Relaxed structures from a DFT study of the reaction BCl3(g) → BCl2* + Cl* (dissociative adsorption; the two halves go to neighbouring atoms of two dimers in one row) at whichever two nearby dimer atoms give the lowest path (bare Si and bare Si) on clean Si(001)-2×1

They can include metastable forms and reference structures, such as a clean host or a free molecule. Learned potentials proposed many of the starting structures, and made any amorphous part.

A slab (BCl3H32Si112), relaxed in r2SCAN+rVV10 with the first 64 atoms held:
148
Lattice="15.3748 0 0 0 15.3748 0 0 0 25" pbc="T T F"
H 1.922 0.789 6
H 5.766 0.789 6
H 9.609 0.789 6
H 13.453 0.789 6
H 1.922 3.055 6
H 5.766 3.055 6
H 9.609 3.055 6
H 13.453 3.055 6
H 1.922 4.633 6
H 5.766 4.633 6
H 9.609 4.633 6
H 13.453 4.633 6
H 1.922 6.899 6
H 5.766 6.899 6
H 9.609 6.899 6
H 13.453 6.899 6
H 1.922 8.476 6
H 5.766 8.476 6
H 9.609 8.476 6
H 13.453 8.476 6
H 1.922 10.742 6
H 5.766 10.742 6
H 9.609 10.742 6
H 13.453 10.742 6
H 1.922 12.32 6
H 5.766 12.32 6
H 9.609 12.32 6
H 13.453 12.32 6
H 1.922 14.586 6
H 5.766 14.586 6
H 9.609 14.586 6
H 13.453 14.586 6
Si 1.922 1.922 6.968
Si 5.766 1.922 6.968
Si 9.609 1.922 6.968
Si 13.453 1.922 6.968
Si 1.922 5.766 6.968
Si 5.766 5.766 6.968
Si 9.609 5.766 6.968
Si 13.453 5.766 6.968
Si 1.922 9.609 6.968
Si 5.766 9.609 6.968
Si 9.609 9.609 6.968
Si 13.453 9.609 6.968
Si 1.922 13.453 6.968
Si 5.766 13.453 6.968
Si 9.609 13.453 6.968
Si 13.453 13.453 6.968
Si 0 1.922 8.327
Si 3.844 1.922 8.327
Si 7.687 1.922 8.327
Si 11.531 1.922 8.327
Si 0 5.766 8.327
Si 3.844 5.766 8.327
Si 7.687 5.766 8.327
Si 11.531 5.766 8.327
Si 0 9.609 8.327
Si 3.844 9.609 8.327
Si 7.687 9.609 8.327
Si 11.531 9.609 8.327
Si 0 13.453 8.327
Si 3.844 13.453 8.327
Si 7.687 13.453 8.327
Si 11.531 13.453 8.327
Si 3.86 0 9.686
Si 7.622 0 9.681
Si 11.546 0 9.688
Si 15.311 0 9.682
Si 3.902 3.842 9.679
Si 7.673 3.842 9.685
Si 11.59 3.844 9.688
Si 15.355 3.843 9.686
Si 3.858 7.687 9.685
Si 7.63 7.688 9.678
Si 11.562 7.688 9.678
Si 15.314 7.688 9.683
Si 3.902 11.533 9.678
Si 7.674 11.532 9.686
Si 11.589 11.53 9.689
Si 15.353 11.531 9.687
Si 1.89 0 10.942
Si 9.573 0 10.942
Si 1.95 3.844 10.94
Si 1.891 7.686 10.945
Si 9.593 7.687 10.921
Si 1.95 11.532 10.939
Si 9.634 3.845 10.955
Si 9.634 11.526 10.958
Si 5.738 0 11.144
Si 13.426 0 11.143
Si 5.791 3.836 11.129
Si 13.481 3.845 11.147
Si 5.742 7.688 11.131
Si 13.433 7.687 11.146
Si 5.79 11.541 11.128
Si 13.477 11.528 11.15
Si 1.924 1.922 12.268
Si 9.607 1.917 12.278
Si 1.923 5.763 12.273
Si 9.649 5.78 12.253
Si 1.924 9.612 12.268
Si 9.644 9.59 12.26
Si 1.924 13.452 12.268
Si 9.606 13.457 12.277
Si 5.752 5.759 12.526
Si 5.75 9.619 12.525
Si 5.767 1.924 12.553
Si 13.458 1.919 12.555
Si 13.454 5.765 12.556
Si 13.448 9.606 12.563
Si 5.767 13.452 12.552
Si 13.458 13.456 12.554
Si 7.796 5.795 13.738
Si 7.79 9.586 13.744
Si 0.114 1.815 13.808
Si 7.79 1.805 13.817
Si 3.739 2.034 13.804
Si 11.428 2.015 13.81
Si 3.742 5.652 13.802
Si 11.417 5.714 13.79
Si 0.107 5.873 13.81
Si 0.11 9.504 13.805
Si 3.74 9.728 13.8
Si 11.408 9.66 13.805
Si 3.74 13.344 13.803
Si 11.428 13.36 13.807
Si 0.113 13.562 13.808
Si 7.79 13.573 13.818
Si 2.866 0.002 14.54
Si 0.996 3.846 14.543
Si 8.725 3.809 14.534
Si 2.875 7.69 14.525
Si 0.998 11.532 14.54
Si 8.723 11.57 14.541
Si 10.526 0 14.553
Si 8.464 7.691 14.975
Si 10.873 7.668 14.993
Si 10.934 3.863 15.22
Si 10.933 11.52 15.225
Si 0.643 0.001 15.265
Si 8.298 0.002 15.284
Si 3.223 3.844 15.27
Si 0.66 7.69 15.252
Si 3.224 11.534 15.27
Cl 7.607 7.669 16.868
B 11.611 7.721 16.86
Cl 12.979 6.712 17.276
Cl 10.969 8.815 18.056

A slab (BCl3H32Si112), relaxed in r2SCAN+rVV10 with the first 64 atoms held:
148
Lattice="15.3748 0 0 0 15.3748 0 0 0 25" pbc="T T F"
H 1.922 0.789 6
H 5.766 0.789 6
H 9.609 0.789 6
H 13.453 0.789 6
H 1.922 3.055 6
H 5.766 3.055 6
H 9.609 3.055 6
H 13.453 3.055 6
H 1.922 4.633 6
H 5.766 4.633 6
H 9.609 4.633 6
H 13.453 4.633 6
H 1.922 6.899 6
H 5.766 6.899 6
H 9.609 6.899 6
H 13.453 6.899 6
H 1.922 8.476 6
H 5.766 8.476 6
H 9.609 8.476 6
H 13.453 8.476 6
H 1.922 10.742 6
H 5.766 10.742 6
H 9.609 10.742 6
H 13.453 10.742 6
H 1.922 12.32 6
H 5.766 12.32 6
H 9.609 12.32 6
H 13.453 12.32 6
H 1.922 14.586 6
H 5.766 14.586 6
H 9.609 14.586 6
H 13.453 14.586 6
Si 1.922 1.922 6.968
Si 5.766 1.922 6.968
Si 9.609 1.922 6.968
Si 13.453 1.922 6.968
Si 1.922 5.766 6.968
Si 5.766 5.766 6.968
Si 9.609 5.766 6.968
Si 13.453 5.766 6.968
Si 1.922 9.609 6.968
Si 5.766 9.609 6.968
Si 9.609 9.609 6.968
Si 13.453 9.609 6.968
Si 1.922 13.453 6.968
Si 5.766 13.453 6.968
Si 9.609 13.453 6.968
Si 13.453 13.453 6.968
Si 0 1.922 8.327
Si 3.844 1.922 8.327
Si 7.687 1.922 8.327
Si 11.531 1.922 8.327
Si 0 5.766 8.327
Si 3.844 5.766 8.327
Si 7.687 5.766 8.327
Si 11.531 5.766 8.327
Si 0 9.609 8.327
Si 3.844 9.609 8.327
Si 7.687 9.609 8.327
Si 11.531 9.609 8.327
Si 0 13.453 8.327
Si 3.844 13.453 8.327
Si 7.687 13.453 8.327
Si 11.531 13.453 8.327
Si 3.862 0 9.689
Si 7.623 0 9.684
Si 11.543 0 9.688
Si 15.311 0 9.682
Si 3.904 3.842 9.679
Si 7.672 3.842 9.685
Si 11.59 3.844 9.686
Si 15.357 3.843 9.685
Si 3.859 7.687 9.685
Si 7.628 7.687 9.678
Si 11.559 7.687 9.678
Si 15.313 7.687 9.682
Si 3.904 11.533 9.679
Si 7.672 11.533 9.685
Si 11.59 11.531 9.686
Si 15.357 11.532 9.685
Si 1.89 0 10.942
Si 9.573 0 10.948
Si 1.952 3.844 10.939
Si 1.891 7.687 10.943
Si 9.59 7.687 10.923
Si 1.952 11.531 10.94
Si 9.635 3.845 10.951
Si 9.635 11.53 10.951
Si 5.74 0 11.149
Si 13.424 0 11.142
Si 5.79 3.833 11.133
Si 13.481 3.845 11.143
Si 5.741 7.687 11.134
Si 13.431 7.687 11.144
Si 5.79 11.541 11.133
Si 13.481 11.529 11.143
Si 1.922 1.923 12.267
Si 9.612 1.921 12.28
Si 1.921 5.764 12.269
Si 9.642 5.777 12.252
Si 1.922 9.611 12.269
Si 9.642 9.598 12.252
Si 1.922 13.452 12.268
Si 9.612 13.454 12.281
Si 5.75 5.757 12.53
Si 5.749 9.617 12.53
Si 13.455 13.453 12.55
Si 5.77 1.923 12.561
Si 13.454 1.921 12.55
Si 13.451 5.764 12.552
Si 13.451 9.611 12.553
Si 5.77 13.452 12.56
Si 7.794 5.789 13.743
Si 7.794 9.584 13.743
Si 0.108 1.817 13.804
Si 7.798 1.807 13.823
Si 3.737 2.03 13.804
Si 11.431 2.027 13.812
Si 3.736 5.654 13.805
Si 11.413 5.697 13.789
Si 0.105 5.871 13.804
Si 0.106 9.502 13.804
Si 3.736 9.722 13.805
Si 11.412 9.678 13.789
Si 3.737 13.345 13.805
Si 11.431 13.349 13.813
Si 0.107 13.556 13.805
Si 7.797 13.567 13.823
Si 2.848 0 14.533
Si 0.993 3.845 14.541
Si 2.856 7.688 14.532
Si 0.994 11.529 14.541
Si 10.55 0 14.556
Si 8.73 3.813 14.552
Si 8.73 11.561 14.552
Si 10.867 7.687 14.933
Si 8.442 7.687 14.974
Si 10.946 3.863 15.249
Si 10.945 11.512 15.248
Si 0.626 -0.001 15.26
Si 8.323 0 15.28
Si 3.219 3.842 15.268
Si 0.635 7.687 15.259
Si 3.22 11.533 15.269
B 7.88 7.685 16.899
Cl 11.568 7.688 16.893
Cl 7.683 6.176 17.755
Cl 7.661 9.193 17.752
